Relaxed surfaces of Ti2C (Fd-3m)

Miller indices refer to the conventional cell with roughly a = 8.6 Å. A slab's termination, or an adsorbate's site, needn't be the most stable one. Unless it was free, the lattice is the bulk crystal's, which may come from another functional.

A (100) slab with Ti16 beyond the crystal's formula (6 C and 28 Ti atoms), relaxed in r2SCAN:
34
Lattice="6.0957 0 0 0 6.0957 0 0 0 27.74" pbc="T T F"
Ti 1.524 1.506 7.89
Ti 4.572 1.487 7.912
Ti 1.524 4.59 7.89
Ti 4.572 4.609 7.912
Ti 3.049 3.048 9.589
Ti 6.095 3.048 9.589
Ti 0.049 0 9.658
Ti 2.999 0 9.658
Ti 1.524 1.577 11.713
C 0.016 3.048 11.702
C 3.032 3.048 11.702
Ti 1.524 4.519 11.713
Ti 4.572 1.61 11.756
Ti 4.572 4.485 11.756
Ti 3.126 3.048 13.803
Ti 6.018 3.048 13.803
Ti 3.126 0 13.937
Ti 6.018 0 13.937
C 4.572 1.524 13.87
C 4.572 4.572 13.87
C 0.016 0 16.038
C 3.032 0 16.038
Ti 4.572 1.437 15.984
Ti 1.524 1.471 16.027
Ti 1.524 4.625 16.027
Ti 4.572 4.658 15.984
Ti 0.049 3.048 18.082
Ti 2.999 3.048 18.082
Ti 3.049 0 18.151
Ti 6.095 0 18.151
Ti 4.572 1.561 19.828
Ti 4.572 4.535 19.828
Ti 1.524 1.542 19.85
Ti 1.524 4.554 19.85

A (100) slab with Ti24 beyond the crystal's formula (12 C and 48 Ti atoms), relaxed in r2SCAN:
60
Lattice="8.6207 0 0 0 8.6207 0 0 0 25.5849" pbc="T T F"
Ti 2.115 2.195 7.652
Ti 4.351 8.58 7.652
Ti 6.517 2.228 7.777
Ti 4.383 4.362 7.777
Ti 2.082 6.414 7.777
Ti 8.569 8.548 7.777
Ti 8.551 4.38 7.872
Ti 6.535 6.396 7.872
Ti 2.191 0.036 9.469
Ti 4.274 2.119 9.469
Ti 6.424 0.015 9.556
Ti 0.042 2.14 9.556
Ti 2.171 4.268 9.556
Ti 6.434 4.279 9.63
Ti 0.031 6.497 9.63
Ti 4.295 6.507 9.556
C 4.298 0.012 9.651
C 2.167 2.143 9.651
Ti 2.076 2.234 11.668
C 8.604 2.179 11.701
Ti 0.014 4.296 11.688
C 2.131 4.327 11.701
C 4.334 6.448 11.701
Ti 6.451 6.48 11.688
Ti 4.389 8.542 11.668
C 6.483 8.597 11.701
Ti 8.569 0.062 11.766
Ti 6.517 2.093 11.766
Ti 4.248 4.362 11.766
Ti 2.217 6.414 11.766
Ti 6.517 0.062 13.819
Ti 8.569 2.093 13.819
Ti 2.217 4.362 13.819
Ti 4.248 6.414 13.819
Ti 4.389 2.234 13.917
C 6.483 2.179 13.884
C 4.334 4.327 13.884
Ti 6.451 4.296 13.897
C 2.131 6.448 13.884
Ti 0.014 6.48 13.897
Ti 2.076 8.542 13.917
C 8.604 8.597 13.884
C 2.167 0.012 15.934
C 4.298 2.143 15.934
Ti 0.042 0.015 16.029
Ti 6.424 2.14 16.029
Ti 0.031 4.279 15.954
Ti 4.295 4.268 16.029
Ti 2.171 6.507 16.029
Ti 6.434 6.497 15.954
Ti 4.274 0.036 16.115
Ti 2.191 2.119 16.115
Ti 6.535 4.38 17.713
Ti 8.551 6.396 17.713
Ti 8.569 2.228 17.808
Ti 2.082 4.362 17.808
Ti 4.383 6.414 17.808
Ti 6.517 8.548 17.808
Ti 4.351 2.195 17.932
Ti 2.115 8.58 17.932

A (100) slab with Ti20 beyond the crystal's formula (18 C and 56 Ti atoms), relaxed in r2SCAN:
74
Lattice="6.0957 0 0 0 12.1915 0 0 0 27.74" pbc="T T F"
Ti 1.524 1.596 7.641
Ti 1.524 10.672 7.64
Ti 4.572 1.605 7.709
Ti 4.572 4.602 7.707
Ti 1.524 4.674 7.675
Ti 1.524 7.67 7.706
Ti 4.572 7.678 7.747
Ti 4.572 10.695 7.672
Ti 0.032 0.042 9.457
Ti 3.016 0.042 9.457
Ti 3.065 6.13 9.477
Ti 6.079 6.13 9.477
Ti 0.035 9.196 9.526
Ti 3.013 9.196 9.526
C 1.524 1.553 9.645
Ti 0.066 3.113 9.598
Ti 2.982 3.113 9.598
C 1.524 10.733 9.645
C 1.524 4.673 9.697
Ti 1.524 1.629 11.677
C 3.05 3.073 11.742
C 6.093 3.073 11.742
Ti 1.524 4.524 11.714
Ti 1.524 7.67 11.671
Ti 4.572 7.679 11.745
C 0.002 9.117 11.675
C 3.046 9.117 11.675
Ti 1.524 10.563 11.656
Ti 4.572 10.579 11.744
Ti 4.572 1.619 11.772
Ti 4.572 4.511 11.801
Ti 3.13 3.051 13.85
Ti 6.014 3.051 13.85
Ti 3.119 9.131 13.787
Ti 6.025 9.131 13.787
C 4.572 10.658 13.842
C 4.572 1.524 13.87
C 4.572 4.582 13.898
C 4.572 7.62 13.87
Ti 3.13 12.189 13.89
Ti 6.014 12.189 13.89
Ti 3.119 6.109 13.953
Ti 6.025 6.109 13.953
Ti 4.572 10.729 15.939
Ti 4.572 1.429 15.968
Ti 4.572 4.66 15.996
Ti 4.572 7.56 15.995
Ti 1.524 10.715 16.026
C 3.05 12.167 15.998
C 6.093 12.167 15.998
Ti 1.524 1.419 16.063
Ti 1.524 4.677 16.084
C 0.002 6.122 16.065
C 3.046 6.122 16.065
Ti 1.524 7.569 16.069
C 1.524 10.567 18.043
C 1.524 1.495 18.095
C 1.524 4.507 18.095
Ti 0.066 12.126 18.142
Ti 2.982 12.126 18.142
Ti 0.035 6.043 18.214
Ti 3.013 6.043 18.214
Ti 0.032 3.005 18.283
Ti 3.016 3.005 18.283
Ti 3.065 9.109 18.263
Ti 6.079 9.109 18.263
Ti 4.572 1.442 20.031
Ti 1.524 7.569 20.034
Ti 4.572 7.562 19.993
Ti 4.572 10.637 20.033
Ti 1.524 1.452 20.099
Ti 4.572 4.545 20.068
Ti 1.524 4.567 20.1
Ti 1.524 10.565 20.065

A (100) slab with Ti8 beyond the crystal's formula (8 C and 24 Ti atoms), relaxed in r2SCAN:
32
Lattice="6.0957 0 0 0 6.0957 0 0 0 25.5849" pbc="T T F"
Ti 3.064 3.048 7.614
Ti 6.08 3.048 7.614
Ti 3.083 0 7.662
Ti 6.061 0 7.662
Ti 1.524 1.548 9.428
Ti 1.524 4.548 9.428
Ti 4.572 1.58 9.566
C 0.021 3.048 9.623
C 3.027 3.048 9.623
Ti 4.572 4.515 9.566
C 4.572 1.522 11.717
Ti 3.127 3.048 11.66
Ti 6.017 3.048 11.66
C 4.572 4.574 11.717
Ti 3.123 0 11.758
Ti 6.021 0 11.758
Ti 4.572 1.449 13.827
Ti 4.572 4.647 13.827
C 3.05 0 13.867
C 6.094 0 13.867
Ti 1.524 1.445 13.924
Ti 1.524 4.651 13.924
Ti 0.056 0 16.019
Ti 2.991 0 16.019
C 1.524 1.545 15.962
C 1.524 4.551 15.962
Ti 0.024 3.048 16.157
Ti 3.024 3.048 16.157
Ti 4.572 1.489 17.923
Ti 4.572 4.606 17.923
Ti 1.524 1.508 17.971
Ti 1.524 4.588 17.971

A (100) slab with Ti12 beyond the crystal's formula (22 C and 56 Ti atoms), relaxed in r2SCAN:
78
Lattice="6.0957 0 0 0 12.1915 0 0 0 27.74" pbc="T T F"
C 0 3.021 7.293
Ti 1.489 1.595 7.636
Ti 4.607 1.595 7.636
Ti 1.478 4.499 7.56
Ti 4.617 4.499 7.56
Ti 1.53 10.64 7.609
Ti 4.566 10.64 7.609
Ti 1.56 7.622 7.657
Ti 4.535 7.622 7.657
Ti 0 6.074 9.437
Ti 0 9.154 9.44
Ti 0 3.082 9.52
Ti 0 12.128 9.455
Ti 3.048 3.121 9.599
C 1.501 4.57 9.608
C 4.594 4.57 9.608
Ti 3.048 6.029 9.552
Ti 3.048 9.194 9.567
C 1.506 10.662 9.617
C 4.59 10.662 9.617
Ti 3.048 12.128 9.554
C 3.048 0.001 11.709
C 3.048 3.051 11.726
Ti 1.606 4.581 11.66
Ti 4.49 4.581 11.66
C 3.048 6.106 11.701
C 3.048 9.142 11.716
Ti 1.606 10.667 11.656
Ti 4.49 10.667 11.656
Ti 1.602 1.524 11.775
Ti 4.493 1.524 11.775
Ti 1.595 7.623 11.768
Ti 4.5 7.623 11.768
Ti 3.048 0.076 13.824
Ti 3.048 2.972 13.826
Ti 3.048 6.173 13.818
Ti 3.048 9.066 13.823
Ti 0 0.076 13.914
C 1.524 1.524 13.87
C 4.572 1.524 13.87
Ti 0 2.972 13.916
Ti 0 6.173 13.917
C 1.524 7.62 13.87
C 4.572 7.62 13.87
Ti 0 9.066 13.922
Ti 1.446 1.524 15.965
Ti 4.65 1.524 15.965
C 0 3.047 16.031
C 0 6.097 16.024
Ti 1.452 7.616 15.972
Ti 4.643 7.616 15.972
C 0 9.133 16.039
C 0 12.188 16.014
Ti 1.442 4.572 16.084
Ti 4.654 4.572 16.084
Ti 1.442 10.658 16.08
Ti 4.653 10.658 16.08
C 1.542 4.577 18.123
C 4.554 4.577 18.123
C 1.547 10.669 18.132
C 4.549 10.669 18.132
Ti 0 12.119 18.141
Ti 0 3.112 18.186
Ti 0 6.045 18.173
Ti 0 9.21 18.188
Ti 3.048 12.157 18.22
Ti 3.048 3.111 18.285
Ti 3.048 6.086 18.3
Ti 3.048 9.165 18.303
Ti 1.559 1.452 20.104
Ti 4.537 1.452 20.104
Ti 1.518 4.599 20.131
Ti 4.577 4.599 20.131
Ti 1.488 7.617 20.083
Ti 4.608 7.617 20.083
Ti 1.569 10.741 20.18
Ti 4.526 10.741 20.18
C 3.048 0.027 20.447

A (100) slab (10 C and 20 Ti atoms), relaxed in r2SCAN:
30
Lattice="6.0957 0 0 0 6.0957 0 0 0 23.4297" pbc="T T F"
C 3.063 0 7.335
C 6.081 0 7.335
Ti 1.524 1.423 7.514
Ti 4.572 1.401 7.546
Ti 1.524 4.673 7.514
Ti 4.572 4.694 7.546
Ti 0.055 0 9.522
Ti 2.992 0 9.522
C 1.524 1.509 9.58
Ti 0.086 3.048 9.593
Ti 2.962 3.048 9.593
C 1.524 4.587 9.58
Ti 1.524 1.61 11.663
C 0 3.048 11.715
C 3.048 3.048 11.715
Ti 1.524 4.485 11.663
Ti 4.572 1.61 11.767
Ti 4.572 4.485 11.767
C 4.572 1.509 13.85
Ti 3.134 3.048 13.836
Ti 6.01 3.048 13.836
C 4.572 4.587 13.85
Ti 3.103 0 13.907
Ti 6.04 0 13.907
Ti 1.524 1.401 15.883
Ti 4.572 1.423 15.916
Ti 1.524 4.694 15.883
Ti 4.572 4.673 15.916
C 0.015 0 16.095
C 3.033 0 16.095
